Relaxed surfaces of HgY2Mn4Te4O24 (P21/m)

Miller indices refer to the conventional cell with roughly a = 5.1 Å, b = 20.0 Å, c = 8.8 Å, beta = 90.0°. A slab's termination, or an adsorbate's site, needn't be the most stable one. Unless it was free, the lattice is the bulk crystal's, which may come from another functional.

A (010) slab with H2O added as an adsorbate (2 H, 4 Hg, 16 Mn, 97 O, 16 Te and 8 Y atoms), relaxed in r2SCAN+U with the first 37 atoms held:
143
Lattice="5.0523 0 0 0.0035 17.4987 0 0 0 35.2886" pbc="T T F"
Hg 4.955 8.771 7.139
O 1.498 6.089 7.844
O 3.943 6.994 7.776
O 1.973 8.763 7.752
O 3.984 10.572 7.782
O 1.436 11.505 7.849
O 4.359 4.292 7.915
O 4.379 13.15 7.912
O 1.593 14.81 7.948
O 4.029 15.951 7.94
O 4.121 1.639 7.964
O 1.508 2.771 7.968
O 1.832 17.468 7.972
Te 2.49 1.46 8.918
Mn 5.016 2.872 8.95
Te 4.985 5.748 8.884
Mn 2.429 7.269 8.883
Te 2.436 10.304 8.906
Mn 4.992 11.787 8.901
Te 5.021 14.669 8.884
Mn 2.495 16.071 8.956
O 0.802 7.236 9.893
O 3.188 8.797 9.882
O 0.819 10.294 9.943
O 3.353 6.005 9.964
O 3.357 11.577 9.999
O 0.639 13.121 10.006
O 3.166 0.029 10.089
O 0.903 1.623 10.094
O 3.409 2.777 10.07
O 0.632 4.436 10.083
O 3.448 14.729 10.054
O 0.891 15.889 10.103
Y 5.01 0.023 11.392
Y 2.47 4.295 11.414
Y 4.974 8.768 11.411
Y 2.456 13.247 11.394
O 1.545 5.982 12.733
O 4.063 7.161 12.694
O 1.809 8.749 12.691
O 4.072 10.391 12.711
O 1.528 11.551 12.743
O 1.788 0.018 12.845
O 4.075 1.62 12.83
O 1.534 2.785 12.846
O 4.301 4.38 12.781
O 4.302 13.168 12.76
O 1.548 14.757 12.816
O 4.071 15.944 12.802
Mn 4.976 5.836 13.844
Te 2.473 7.292 13.82
Mn 2.48 10.238 13.803
Mn 2.486 1.484 13.921
Te 4.984 11.71 13.875
Mn 4.976 14.598 13.901
Te 2.482 16.055 13.919
Te 4.979 2.951 13.957
O 0.844 7.179 14.822
O 3.125 8.797 14.821
O 0.896 10.337 14.823
O 3.375 11.445 14.844
O 3.382 2.72 14.944
O 0.566 4.468 14.886
O 3.449 6.049 14.852
O 0.565 13.17 14.881
O 3.454 14.779 14.919
O 0.855 15.891 14.929
O 3.115 0.049 14.96
O 0.906 1.626 14.953
Hg 0.017 0.016 16.427
Hg 0.018 8.761 16.369
O 3.259 8.812 17.847
O 1.034 10.381 17.849
O 3.276 0.065 17.948
O 1.047 1.618 17.949
O 3.532 2.72 17.928
O 0.715 4.454 17.916
O 3.603 6.054 17.887
O 1 7.16 17.883
O 3.514 11.483 17.853
O 0.714 13.22 17.909
O 3.61 14.813 17.926
O 1.003 15.93 17.952
Te 0.061 11.711 18.839
Te 0.085 2.982 18.905
Mn 0.072 5.87 18.909
Te 2.623 7.318 18.896
Mn 2.615 10.251 18.88
Mn 0.082 14.601 18.942
Mn 2.628 1.515 18.964
Te 2.629 16.053 18.955
O 1.686 2.82 20.033
O 4.451 4.429 20.035
O 1.696 6.018 19.999
O 4.215 7.217 20.012
O 1.93 8.784 19.962
O 4.204 10.392 19.977
O 1.666 11.538 19.956
O 4.449 13.148 20.017
O 1.703 14.745 20.047
O 1.955 0.02 20.06
O 4.222 1.66 20.059
O 4.223 15.942 20.074
Y 0.097 0.057 21.356
Y 2.612 4.493 21.41
Y 0.098 8.804 21.427
Y 2.597 13.053 21.37
O 1.015 7.173 22.723
O 3.307 8.814 22.733
O 1.041 10.418 22.734
O 3.289 0.051 22.781
O 1.001 1.618 22.779
O 3.538 2.825 22.801
O 0.785 4.401 22.794
O 3.574 5.994 22.763
O 3.552 11.57 22.753
O 0.798 13.225 22.759
O 3.452 14.754 22.762
O 0.956 15.948 22.828
Te 5.054 14.572 23.849
Mn 2.595 16.118 23.828
Te 2.589 1.544 23.862
Mn 0.12 3.036 23.885
Te 0.099 5.929 23.929
Mn 2.624 7.347 23.863
Te 2.633 10.248 23.906
Mn 0.107 11.677 23.88
O 1.976 8.752 24.85
O 4.116 15.912 24.847
O 2.038 0.031 24.896
O 1.627 2.771 24.925
O 4.539 4.388 24.891
O 1.722 6.087 24.869
O 4.156 7.206 24.88
O 4.257 10.448 24.867
O 1.649 11.558 24.862
O 4.497 13.132 24.887
O 4.194 1.725 24.953
O 1.629 14.901 24.995
H 1.388 15.31 25.885
Hg 4.962 0.3 26.235
O 0.686 16.219 27.208
H 1.238 16.489 27.952

A (010) slab with H2O added as an adsorbate (2 H, 4 Hg, 16 Mn, 97 O, 16 Te and 8 Y atoms), relaxed in r2SCAN+U with the first 37 atoms held:
143
Lattice="5.0523 0 0 0.0035 17.4987 0 0 0 35.2886" pbc="T T F"
Hg 4.955 8.771 7.139
O 1.498 6.089 7.844
O 3.943 6.994 7.776
O 1.973 8.763 7.752
O 3.984 10.572 7.782
O 1.436 11.505 7.849
O 4.359 4.292 7.915
O 4.379 13.15 7.912
O 1.593 14.81 7.948
O 4.029 15.951 7.94
O 4.121 1.639 7.964
O 1.508 2.771 7.968
O 1.832 17.468 7.972
Te 2.49 1.46 8.918
Mn 5.016 2.872 8.95
Te 4.985 5.748 8.884
Mn 2.429 7.269 8.883
Te 2.436 10.304 8.906
Mn 4.992 11.787 8.901
Te 5.021 14.669 8.884
Mn 2.495 16.071 8.956
O 0.802 7.236 9.893
O 3.188 8.797 9.882
O 0.819 10.294 9.943
O 3.353 6.005 9.964
O 3.357 11.577 9.999
O 0.639 13.121 10.006
O 3.166 0.029 10.089
O 0.903 1.623 10.094
O 3.409 2.777 10.07
O 0.632 4.436 10.083
O 3.448 14.729 10.054
O 0.891 15.889 10.103
Y 5.01 0.023 11.392
Y 2.47 4.295 11.414
Y 4.974 8.768 11.411
Y 2.456 13.247 11.394
O 1.544 5.982 12.732
O 4.061 7.161 12.694
O 1.808 8.749 12.693
O 4.071 10.391 12.711
O 1.529 11.551 12.742
O 1.787 0.018 12.848
O 4.074 1.621 12.83
O 1.535 2.785 12.846
O 4.3 4.379 12.782
O 4.301 13.167 12.759
O 1.547 14.757 12.815
O 4.069 15.945 12.803
Mn 4.976 5.836 13.844
Te 2.471 7.29 13.821
Mn 2.478 10.24 13.803
Mn 2.484 1.486 13.922
Te 4.984 11.71 13.874
Mn 4.976 14.599 13.901
Te 2.48 16.053 13.92
Te 4.98 2.95 13.957
O 0.843 7.179 14.823
O 3.126 8.798 14.821
O 0.895 10.337 14.822
O 3.376 11.444 14.845
O 3.383 2.719 14.947
O 0.566 4.468 14.885
O 3.45 6.051 14.854
O 0.565 13.17 14.879
O 3.454 14.779 14.92
O 0.854 15.891 14.929
O 3.115 0.049 14.962
O 0.905 1.627 14.954
Hg 5.009 0.022 16.427
Hg 5.008 8.767 16.367
O 3.147 8.815 17.847
O 0.927 10.385 17.848
O 3.409 2.725 17.94
O 0.596 4.453 17.922
O 3.485 6.054 17.89
O 0.883 7.163 17.883
O 3.406 11.483 17.852
O 0.598 13.225 17.904
O 3.49 14.819 17.923
O 3.157 0.072 17.955
O 0.926 1.618 17.96
O 0.882 15.939 17.953
Te 5.005 11.715 18.838
Te 5.016 2.984 18.915
Mn 5.006 5.872 18.91
Te 2.508 7.324 18.894
Mn 2.508 10.254 18.88
Mn 5.014 14.602 18.937
Mn 2.509 1.515 18.975
Te 2.51 16.058 18.955
O 1.563 2.823 20.044
O 4.333 4.435 20.043
O 1.578 6.025 19.999
O 4.098 7.218 20.013
O 1.816 8.787 19.964
O 4.097 10.394 19.976
O 1.558 11.548 19.954
O 4.331 13.151 20.008
O 1.583 14.747 20.043
O 1.838 0.02 20.072
O 4.1 1.665 20.071
O 4.101 15.936 20.076
Y 5.017 0.042 21.361
Y 2.492 4.502 21.407
Y 5.035 8.803 21.422
Y 2.495 13.069 21.375
O 0.902 7.17 22.723
O 3.193 8.808 22.735
O 0.923 10.405 22.732
O 3.433 11.563 22.748
O 0.669 13.206 22.729
O 3.193 0.063 22.822
O 0.862 1.601 22.8
O 3.404 2.837 22.814
O 0.668 4.397 22.802
O 3.46 5.993 22.767
O 3.373 14.763 22.78
O 0.847 15.973 22.824
Te 2.462 1.537 23.859
Mn 5.043 3.043 23.889
Te 5.037 5.933 23.931
Mn 2.51 7.347 23.864
Te 2.515 10.245 23.901
Mn 5.041 11.672 23.87
Te 4.996 14.562 23.866
Mn 2.468 16.067 23.853
O 1.935 0.026 24.94
O 1.491 2.75 24.937
O 4.423 4.394 24.898
O 1.606 6.087 24.873
O 4.042 7.208 24.884
O 1.861 8.751 24.851
O 4.139 10.444 24.864
O 1.532 11.554 24.856
O 4.398 13.121 24.888
O 1.516 14.895 24.947
O 3.997 15.861 24.901
O 4.046 1.763 24.982
Hg 4.912 0.205 26.03
H 1.157 15.543 26.374
O 0.804 16.083 27.164
H 0.146 15.51 27.582

A (010) slab with NH3 added as an adsorbate (3 H, 4 Hg, 16 Mn, 1 N, 96 O, 16 Te and 8 Y atoms), relaxed in r2SCAN+U with the first 37 atoms held:
144
Lattice="5.0523 0 0 0.0035 17.4987 0 0 0 35.2886" pbc="T T F"
Hg 4.955 8.771 7.139
O 1.498 6.089 7.844
O 3.943 6.994 7.776
O 1.973 8.763 7.752
O 3.984 10.572 7.782
O 1.436 11.505 7.849
O 4.359 4.292 7.915
O 4.379 13.15 7.912
O 1.593 14.81 7.948
O 4.029 15.951 7.94
O 4.121 1.639 7.964
O 1.508 2.771 7.968
O 1.832 17.468 7.972
Te 2.49 1.46 8.918
Mn 5.016 2.872 8.95
Te 4.985 5.748 8.884
Mn 2.429 7.269 8.883
Te 2.436 10.304 8.906
Mn 4.992 11.787 8.901
Te 5.021 14.669 8.884
Mn 2.495 16.071 8.956
O 0.802 7.236 9.893
O 3.188 8.797 9.882
O 0.819 10.294 9.943
O 3.353 6.005 9.964
O 3.357 11.577 9.999
O 0.639 13.121 10.006
O 3.166 0.029 10.089
O 0.903 1.623 10.094
O 3.409 2.777 10.07
O 0.632 4.436 10.083
O 3.448 14.729 10.054
O 0.891 15.889 10.103
Y 5.01 0.023 11.392
Y 2.47 4.295 11.414
Y 4.974 8.768 11.411
Y 2.456 13.247 11.394
O 1.545 5.982 12.731
O 4.063 7.16 12.692
O 1.808 8.749 12.691
O 4.072 10.39 12.713
O 1.528 11.551 12.745
O 1.787 0.017 12.846
O 4.075 1.619 12.83
O 1.535 2.785 12.845
O 4.301 4.378 12.78
O 4.302 13.167 12.762
O 1.548 14.756 12.818
O 4.071 15.943 12.802
Mn 4.976 5.833 13.842
Te 2.474 7.292 13.818
Mn 2.479 10.238 13.805
Mn 2.485 1.485 13.922
Te 4.984 11.708 13.877
Mn 4.975 14.596 13.901
Te 2.483 16.056 13.919
Te 4.98 2.948 13.957
O 0.845 7.177 14.821
O 3.124 8.796 14.822
O 0.897 10.336 14.826
O 3.375 11.444 14.846
O 3.381 2.722 14.943
O 0.566 4.468 14.884
O 3.449 6.049 14.85
O 0.563 13.17 14.882
O 3.454 14.78 14.921
O 0.855 15.89 14.931
O 3.114 0.048 14.962
O 0.906 1.626 14.954
Hg 0.02 8.742 16.369
Hg 0.018 17.487 16.428
O 3.527 2.649 17.926
O 0.708 4.388 17.909
O 3.592 5.994 17.877
O 0.991 7.107 17.875
O 3.264 8.757 17.85
O 1.054 10.327 17.862
O 3.536 11.419 17.865
O 0.724 13.16 17.919
O 3.609 14.746 17.933
O 3.274 -0.002 17.955
O 1.042 1.551 17.951
O 0.999 15.867 17.961
Te 0.078 2.919 18.904
Mn 0.062 5.808 18.896
Te 2.614 7.259 18.885
Mn 2.632 10.194 18.894
Te 0.081 11.652 18.856
Mn 0.083 14.537 18.947
Mn 2.624 1.448 18.969
Te 2.624 15.986 18.959
O 1.68 2.76 20.029
O 4.442 4.369 20.027
O 1.681 5.964 19.989
O 4.204 7.147 20.005
O 1.934 8.722 19.966
O 4.224 10.326 19.988
O 1.689 11.489 19.972
O 4.455 13.085 20.023
O 4.22 1.595 20.06
O 1.703 14.682 20.061
O 4.215 15.866 20.085
O 1.956 17.454 20.067
Y 2.593 4.443 21.394
Y 0.096 8.718 21.423
Y 2.635 13.01 21.393
Y 0.081 17.475 21.361
O 1.015 7.096 22.731
O 3.309 8.724 22.744
O 1.036 10.314 22.743
O 0.796 13.12 22.732
O 0.984 1.542 22.773
O 3.499 2.784 22.76
O 0.774 4.332 22.788
O 3.568 5.922 22.765
O 3.547 11.482 22.757
O 3.533 14.706 22.838
O 0.98 15.907 22.844
O 3.305 17.482 22.809
Te 2.584 1.474 23.836
Mn 0.064 2.95 23.858
Te 0.097 5.843 23.921
Mn 2.623 7.263 23.873
Te 2.631 10.16 23.907
Mn 0.106 11.583 23.876
Te 0.109 14.467 23.898
Mn 2.576 16.01 23.873
O 4.155 1.675 24.892
O 1.587 2.676 24.93
O 4.52 4.306 24.891
O 1.713 5.999 24.878
O 4.155 7.111 24.892
O 1.982 8.668 24.865
O 4.254 10.361 24.872
O 1.648 11.469 24.863
O 4.525 13.036 24.901
O 1.664 14.824 24.942
O 2.041 17.466 24.935
O 4.138 15.785 24.976
Hg 4.988 17.273 26.088
H 1.107 1.988 26.513
N 0.626 1.427 27.252
H 4.904 1.991 27.587
H 1.252 1.226 28.021

A (010) slab (4 Hg, 16 Mn, 96 O, 16 Te and 8 Y atoms), relaxed in r2SCAN+U with the first 37 atoms held:
140
Lattice="5.0523 0 0 0.0035 17.4987 0 0 0 35.2886" pbc="T T F"
Hg 4.955 8.771 7.139
O 1.498 6.089 7.844
O 3.943 6.994 7.776
O 1.973 8.763 7.752
O 3.984 10.572 7.782
O 1.436 11.505 7.849
O 4.359 4.292 7.915
O 4.379 13.15 7.912
O 1.593 14.81 7.948
O 4.029 15.951 7.94
O 4.121 1.639 7.964
O 1.508 2.771 7.968
O 1.832 17.468 7.972
Te 2.49 1.46 8.918
Mn 5.016 2.872 8.95
Te 4.985 5.748 8.884
Mn 2.429 7.269 8.883
Te 2.436 10.304 8.906
Mn 4.992 11.787 8.901
Te 5.021 14.669 8.884
Mn 2.495 16.071 8.956
O 0.802 7.236 9.893
O 3.188 8.797 9.882
O 0.819 10.294 9.943
O 3.353 6.005 9.964
O 3.357 11.577 9.999
O 0.639 13.121 10.006
O 3.166 0.029 10.089
O 0.903 1.623 10.094
O 3.409 2.777 10.07
O 0.632 4.436 10.083
O 3.448 14.729 10.054
O 0.891 15.889 10.103
Y 5.01 0.023 11.392
Y 2.47 4.295 11.414
Y 4.974 8.768 11.411
Y 2.456 13.247 11.394
O 1.544 5.981 12.728
O 4.061 7.159 12.689
O 1.809 8.749 12.688
O 4.071 10.393 12.707
O 1.528 11.552 12.739
O 4.075 1.618 12.835
O 1.537 2.784 12.848
O 4.3 4.376 12.782
O 4.302 13.17 12.76
O 1.549 14.757 12.818
O 4.071 15.946 12.806
O 1.787 0.018 12.853
Mn 4.976 5.833 13.84
Te 2.472 7.291 13.815
Mn 2.477 10.242 13.799
Mn 2.484 1.488 13.928
Te 4.984 11.709 13.873
Mn 4.977 14.598 13.903
Te 2.481 16.054 13.923
Te 4.981 2.948 13.961
O 3.45 6.052 14.85
O 0.843 7.178 14.816
O 3.126 8.797 14.815
O 0.894 10.336 14.817
O 3.374 11.445 14.841
O 3.383 2.722 14.95
O 0.567 4.47 14.883
O 0.565 13.169 14.879
O 3.456 14.781 14.925
O 0.856 15.888 14.935
O 3.116 0.048 14.968
O 0.905 1.627 14.959
Hg 5.003 8.737 16.359
Hg 5.003 17.487 16.435
O 3.134 8.75 17.825
O 0.924 10.33 17.835
O 3.404 11.419 17.842
O 3.391 2.644 17.95
O 0.58 4.37 17.913
O 3.47 5.981 17.867
O 0.869 7.092 17.857
O 0.586 13.171 17.91
O 3.467 14.751 17.943
O 3.141 0 17.979
O 0.909 1.538 17.976
O 0.86 15.881 17.977
Te 5 11.652 18.835
Te 4.999 2.913 18.922
Mn 4.992 5.802 18.888
Te 2.494 7.254 18.867
Mn 2.504 10.188 18.867
Mn 2.493 1.442 18.995
Mn 4.994 14.537 18.952
Te 2.487 15.989 18.976
O 1.806 8.719 19.939
O 1.556 11.485 19.945
O 4.316 4.372 20.033
O 1.562 5.959 19.975
O 4.084 7.148 19.984
O 4.094 10.319 19.959
O 4.318 13.077 20.012
O 4.085 1.596 20.086
O 1.543 2.754 20.053
O 1.561 14.681 20.066
O 4.078 15.859 20.103
O 1.827 17.45 20.104
Y 2.472 4.451 21.399
Y 5.028 8.722 21.4
Y 2.489 12.998 21.381
Y 4.99 17.467 21.382
O 3.462 5.931 22.74
O 0.906 7.091 22.691
O 3.184 8.729 22.704
O 0.921 10.322 22.698
O 3.427 11.478 22.722
O 0.65 13.137 22.71
O 0.833 1.495 22.849
O 3.371 2.779 22.794
O 0.654 4.324 22.789
O 3.371 14.706 22.829
O 3.202 -0.001 22.909
O 0.82 15.936 22.899
Mn 2.51 7.273 23.839
Mn 5.035 11.573 23.843
Te 2.45 1.505 23.886
Mn 5.006 2.989 23.892
Te 5.036 5.871 23.91
Te 2.508 10.16 23.874
Te 5.004 14.448 23.91
Mn 2.447 15.969 23.909
O 1.608 6.013 24.847
O 1.848 8.67 24.822
O 4.139 10.34 24.828
O 1.527 11.472 24.824
O 1.449 2.705 24.945
O 4.395 4.352 24.882
O 4.044 7.153 24.855
O 4.378 12.993 24.877
O 1.518 14.789 24.948
O 3.996 1.774 25.011
O 3.963 15.696 25.015
O 1.99 17.463 25.039
Hg 4.973 17.474 25.655
